Relaxed structures: P4/nmm CaHCl(001) on I-4 Cu2ZnSnS4(001)

4 cells of CaHCl(001) on 2 of Cu2ZnSnS4(001), with [010] along [110]; the film is strained by +0.2% and +0.2% in the plane and −0.1% along its normal. The learned potential PET-MAD placed the film on the substrate, for up to three pairs of terminations. DFT then relaxed up to 6 Å on each side of the interface, with the rest of the substrate held and the rest of the film rigid, and the same atoms of each slab alone.

The interface (24 Ca, 24 Cl, 20 Cu, 24 H, 40 S, 10 Sn and 10 Zn atoms), relaxed in r2SCAN+rVV10:
152
Lattice="5.3958 5.3958 0 -5.3958 5.3958 0 0 0 60.48" pbc="T T F"
Cu 2.668 2.717 7.325
Zn 0.033 10.752 7.497
S -1.291 3.991 7.885
S 1.276 6.786 7.88
S 1.306 1.464 8.28
S -1.312 9.31 8.276
Cu -0.228 2.874 9.497
Sn -2.445 5.202 9.472
Sn 2.458 5.595 9.462
Cu 0.237 7.917 9.494
S -1.304 1.371 10.868
S 1.247 4.002 10.866
S -1.238 6.794 10.872
S 1.303 9.428 10.864
Zn 2.698 2.699 12.146
Zn -2.701 2.701 12.174
Cu 0.001 5.392 12.189
Cu 5.391 5.397 12.157
S -1.393 4.125 13.465
S 4.003 4.125 13.465
S -4.003 6.666 13.465
S 1.393 6.666 13.465
Sn 0 2.698 14.857
Cu -2.698 5.396 14.857
Cu 2.698 5.396 14.857
Sn 0 8.094 14.857
S -3.968 4.091 16.25
S 1.427 4.091 16.25
S -1.427 6.701 16.25
S 3.968 6.701 16.25
Zn 0 0 17.549
Cu -2.698 2.698 17.549
Cu 2.698 2.698 17.549
Zn 0 5.396 17.549
S 1.305 1.427 18.849
S -1.305 3.968 18.849
S 1.305 6.823 18.849
S -1.305 9.364 18.849
Cu 0 2.698 20.242
Sn -2.698 5.396 20.242
Sn 2.698 5.396 20.242
Cu 0 8.094 20.242
S -1.27 1.393 21.634
S 1.27 4.003 21.634
S -1.27 6.789 21.634
S 1.27 9.399 21.634
Cu 0 0 22.934
Zn -2.698 2.698 22.934
Zn 2.698 2.698 22.934
Cu 0 5.396 22.934
S -1.393 4.125 24.234
S 4.003 4.125 24.234
S -4.003 6.666 24.234
S 1.393 6.666 24.234
Sn 0 2.698 25.626
Cu -2.698 5.396 25.626
Cu 2.698 5.396 25.626
Sn 0 8.094 25.626
S -3.968 4.091 27.018
S 1.427 4.091 27.018
S -1.427 6.701 27.018
S 3.968 6.701 27.018
Zn 0 0 28.31
Cu 2.698 2.697 28.296
Zn 0 5.396 28.337
Cu 2.697 8.093 28.323
S 1.235 1.509 29.576
S -1.377 4.022 29.636
S 1.376 6.769 29.637
S -1.236 9.284 29.575
Cu -0.036 2.81 31.04
Sn 2.759 5.253 31.006
Sn -2.759 5.537 31.006
Cu 0.038 7.988 31.039
S -1.155 1.256 32.363
S 1.145 9.547 32.364
S 1.453 3.834 32.46
Cu -0.002 5.383 32.492
S -1.442 6.947 32.459
Zn 2.681 8.087 32.878
Cl -1.426 3.954 34.783
Cl 1.424 6.843 34.783
Cl 1.32 1.338 34.886
Cl -1.321 9.459 34.887
Ca 1.387 4.015 35.844
Ca -1.389 6.781 35.844
Ca -1.314 1.315 35.971
Ca -4.082 4.088 35.973
H 0 5.399 37.105
H -2.699 2.701 37.22
H 0.005 2.724 37.208
H 2.697 2.701 37.211
H -2.676 5.404 37.204
H 2.674 5.394 37.203
H -0.006 8.073 37.208
H -0.001 0.003 37.272
Ca 1.357 1.362 38.528
Ca 4.038 4.04 38.527
Ca -1.343 4.055 38.516
Ca 1.343 6.743 38.517
Cl -1.349 1.352 39.565
Cl -4.047 4.05 39.565
Cl 1.348 4.05 39.565
Cl -1.35 6.748 39.565
Cl 1.348 1.352 41.606
Cl -1.349 4.05 41.606
Cl 4.046 4.05 41.606
Cl 1.348 6.748 41.606
Ca -1.349 1.352 42.664
Ca -4.047 4.05 42.664
Ca 1.348 4.05 42.664
Ca -1.35 6.748 42.664
H -0.001 0.003 43.984
H -2.698 2.701 43.984
H 0 2.701 43.984
H 2.697 2.701 43.984
H -2.698 5.399 43.984
H -0.001 5.399 43.984
H 2.697 5.399 43.984
H -0.001 8.097 43.984
Ca 1.348 1.352 45.304
Ca -1.349 4.05 45.304
Ca 4.046 4.05 45.304
Ca 1.348 6.748 45.304
Cl -1.349 1.352 46.362
Cl -4.047 4.05 46.362
Cl 1.348 4.05 46.362
Cl -1.35 6.748 46.362
Cl 1.348 1.352 48.403
Cl -1.349 4.05 48.403
Cl 4.046 4.05 48.403
Cl 1.348 6.748 48.403
Ca 1.34 4.051 49.459
Ca -1.358 6.749 49.459
Ca 4.037 6.749 49.459
Ca 1.34 9.447 49.459
H -0.009 2.7 50.773
H 2.692 2.701 50.773
H -2.707 5.398 50.773
H -0.005 5.399 50.773
H 2.689 5.398 50.773
H 5.39 5.399 50.773
H -0.009 8.096 50.773
H 2.692 8.097 50.773
Ca 1.344 1.353 52.076
Ca -1.354 4.05 52.076
Ca 4.042 4.05 52.076
Ca 1.344 6.748 52.076
Cl -1.353 1.355 53.226
Cl -4.051 4.053 53.226
Cl 1.344 4.053 53.226
Cl -1.353 6.751 53.226

The strained slab of P4/nmm CaHCl(001) alone (24 Ca, 24 Cl and 24 H atoms), relaxed in r2SCAN+rVV10:
72
Lattice="5.3958 5.3958 0 -5.3958 5.3958 0 0 0 32" pbc="T T F"
Cl 1.352 1.354 6.763
Cl -1.345 4.048 6.765
Cl 4.05 4.051 6.762
Cl 1.352 6.748 6.76
Ca -1.35 1.355 7.908
Ca -4.047 4.053 7.909
Ca 1.349 4.052 7.909
Ca -1.348 6.752 7.91
H -0.002 0.003 9.213
H -2.697 2.7 9.214
H 0 2.7 9.214
H 2.696 2.7 9.214
H -2.699 5.398 9.213
H -0.001 5.398 9.214
H 2.697 5.396 9.215
H -0.002 8.095 9.213
Ca 1.349 1.351 10.524
Ca -1.349 4.049 10.52
Ca 4.047 4.05 10.523
Ca 1.351 6.746 10.524
Cl -1.347 1.349 11.579
Cl -4.045 4.047 11.579
Cl 1.351 4.047 11.579
Cl -1.347 6.745 11.579
Cl -1.347 4.047 13.62
Cl -4.045 6.745 13.62
Cl 1.351 6.745 13.62
Cl -1.347 9.443 13.62
Ca -1.347 1.349 14.678
Ca -4.045 4.047 14.678
Ca 1.351 4.047 14.678
Ca -1.347 6.745 14.678
H -2.696 2.698 15.998
H 0.002 2.698 15.998
H -5.394 5.396 15.998
H -2.696 5.396 15.998
H 0.002 5.396 15.998
H 2.7 5.396 15.998
H -2.696 8.094 15.998
H 0.002 8.094 15.998
Ca -1.347 4.047 17.318
Ca -4.045 6.745 17.318
Ca 1.351 6.745 17.318
Ca -1.347 9.443 17.318
Cl -1.347 1.349 18.376
Cl -4.045 4.047 18.376
Cl 1.351 4.047 18.376
Cl -1.347 6.745 18.376
Cl -1.347 4.047 20.417
Cl -4.045 6.745 20.417
Cl 1.351 6.745 20.417
Cl -1.347 9.443 20.417
Ca 1.342 4.048 21.473
Ca -1.356 6.746 21.473
Ca 4.04 6.746 21.473
Ca 1.342 9.444 21.473
H -0.006 2.697 22.787
H 2.695 2.698 22.787
H -2.704 5.395 22.787
H -0.003 5.396 22.787
H 2.692 5.395 22.787
H 5.393 5.396 22.787
H -0.006 8.093 22.787
H 2.695 8.094 22.787
Ca 1.347 1.349 24.09
Ca -1.351 4.047 24.09
Ca 4.044 4.047 24.09
Ca 1.346 6.745 24.09
Cl -1.351 1.352 25.24
Cl -4.049 4.05 25.24
Cl 1.347 4.05 25.24
Cl -1.351 6.748 25.24

The interface (24 Ca, 24 Cl, 20 Cu, 24 H, 40 S, 10 Sn and 10 Zn atoms), relaxed in r2SCAN+rVV10:
152
Lattice="5.3958 5.3958 0 -5.3958 5.3958 0 0 0 61.44" pbc="T T F"
Sn -2.011 4.812 6.936
Cu -0.123 2.827 7.854
S 1.45 4.235 8.053
S 3.944 6.588 8.055
S -1.204 6.821 8.137
S -4.053 4.078 8.155
Zn 2.673 2.724 9.226
Cu 0.039 0.102 9.326
Zn 2.616 7.963 9.31
Cu -0.026 5.345 9.388
S -1.45 4.073 10.741
S 4.023 4.155 10.671
S -3.949 6.685 10.726
S 1.371 6.588 10.76
Sn 0.007 2.693 12.068
Cu -2.689 5.389 12.11
Cu 2.738 5.356 12.103
Sn -0.009 8.102 12.051
S -3.968 4.091 13.501
S 1.427 4.091 13.501
S -1.427 6.701 13.501
S 3.968 6.701 13.501
Zn 0 0 14.801
Cu -2.698 2.698 14.801
Cu 2.698 2.698 14.801
Zn 0 5.396 14.801
S 1.305 1.427 16.101
S -1.305 3.968 16.101
S 1.305 6.823 16.101
S -1.305 9.364 16.101
Cu 0 2.698 17.494
Sn -2.698 5.396 17.494
Sn 2.698 5.396 17.494
Cu 0 8.094 17.494
S -1.27 1.393 18.886
S 1.27 4.003 18.886
S -1.27 6.789 18.886
S 1.27 9.399 18.886
Cu 0 0 20.186
Zn -2.698 2.698 20.186
Zn 2.698 2.698 20.186
Cu 0 5.396 20.186
S -1.393 4.125 21.486
S 4.003 4.125 21.486
S -4.003 6.666 21.486
S 1.393 6.666 21.486
Sn 0 2.698 22.878
Cu -2.698 5.396 22.878
Cu 2.698 5.396 22.878
Sn 0 8.094 22.878
S -3.968 4.091 24.27
S 1.427 4.091 24.27
S -1.427 6.701 24.27
S 3.968 6.701 24.27
Zn 0 0 25.57
Cu -2.698 2.698 25.57
Cu 2.698 2.698 25.57
Zn 0 5.396 25.57
S 1.305 1.427 26.87
S -1.305 3.968 26.87
S 1.305 6.823 26.87
S -1.305 9.364 26.87
Cu -0.012 2.686 28.159
Sn 2.689 5.391 28.227
Cu 0.011 8.1 28.302
Sn -2.698 5.388 28.356
S -1.239 1.396 29.532
S 1.226 3.983 29.515
S -1.201 6.809 29.759
S 1.238 9.346 29.798
Zn 2.699 2.832 30.898
Cu 0.101 5.311 31.048
Cu 5.237 5.352 30.967
Zn 2.717 7.888 30.971
S 1.169 1.544 32.171
S -1.368 3.962 32.252
S 3.495 4.612 32.26
S 1.914 6.084 32.283
Cu -2.665 5.591 32.608
Sn 0.718 3.577 33.613
Cl 0.697 0.975 36.018
Cl -2.001 3.668 36.039
Cl 0.687 6.395 36.048
Cl 3.432 3.657 36.063
Ca 0.708 3.678 37.203
Ca -1.99 6.371 37.194
Ca 3.399 6.367 37.177
Ca 0.701 9.061 37.189
H -0.645 2.318 38.478
H 2.05 2.317 38.484
H -3.345 5.021 38.478
H -0.647 5.018 38.486
H 2.054 5.022 38.481
H 4.752 5.024 38.481
H -0.645 7.714 38.496
H 2.055 7.714 38.483
Ca 0.702 0.97 39.799
Ca -1.995 3.667 39.796
Ca 3.404 3.67 39.796
Ca 0.705 6.369 39.8
Cl 0.704 3.669 40.844
Cl -1.994 6.367 40.844
Cl 3.402 6.367 40.844
Cl 0.704 9.065 40.844
Cl 0.704 0.971 42.885
Cl -1.994 3.669 42.885
Cl 3.402 3.669 42.885
Cl 0.704 6.367 42.885
Ca 0.704 3.669 43.943
Ca -1.994 6.367 43.943
Ca 3.402 6.367 43.943
Ca 0.704 9.065 43.943
H -0.645 2.32 45.263
H 2.053 2.32 45.263
H -3.343 5.018 45.263
H -0.645 5.018 45.263
H 2.053 5.018 45.263
H 4.75 5.018 45.263
H -0.645 7.716 45.263
H 2.053 7.716 45.263
Ca 0.704 0.971 46.583
Ca -1.994 3.669 46.583
Ca 3.402 3.669 46.583
Ca 0.704 6.367 46.583
Cl 0.704 3.669 47.641
Cl -1.994 6.367 47.641
Cl 3.402 6.367 47.641
Cl 0.704 9.065 47.641
Cl 0.704 0.971 49.682
Cl -1.994 3.669 49.682
Cl 3.402 3.669 49.682
Cl 0.704 6.367 49.682
Ca 0.695 3.67 50.738
Ca -2.003 6.368 50.738
Ca 3.393 6.368 50.738
Ca 0.695 9.066 50.738
H -0.653 2.319 52.052
H 2.048 2.32 52.052
H -3.351 5.017 52.052
H -0.65 5.018 52.052
H 2.045 5.017 52.052
H 4.746 5.018 52.052
H -0.653 7.715 52.052
H 2.048 7.716 52.052
Ca 0.699 0.971 53.355
Ca -1.999 3.669 53.355
Ca 3.397 3.669 53.355
Ca 0.699 6.367 53.355
Cl 0.7 3.672 54.505
Cl -1.998 6.37 54.505
Cl 3.398 6.37 54.505
Cl 0.7 9.068 54.505
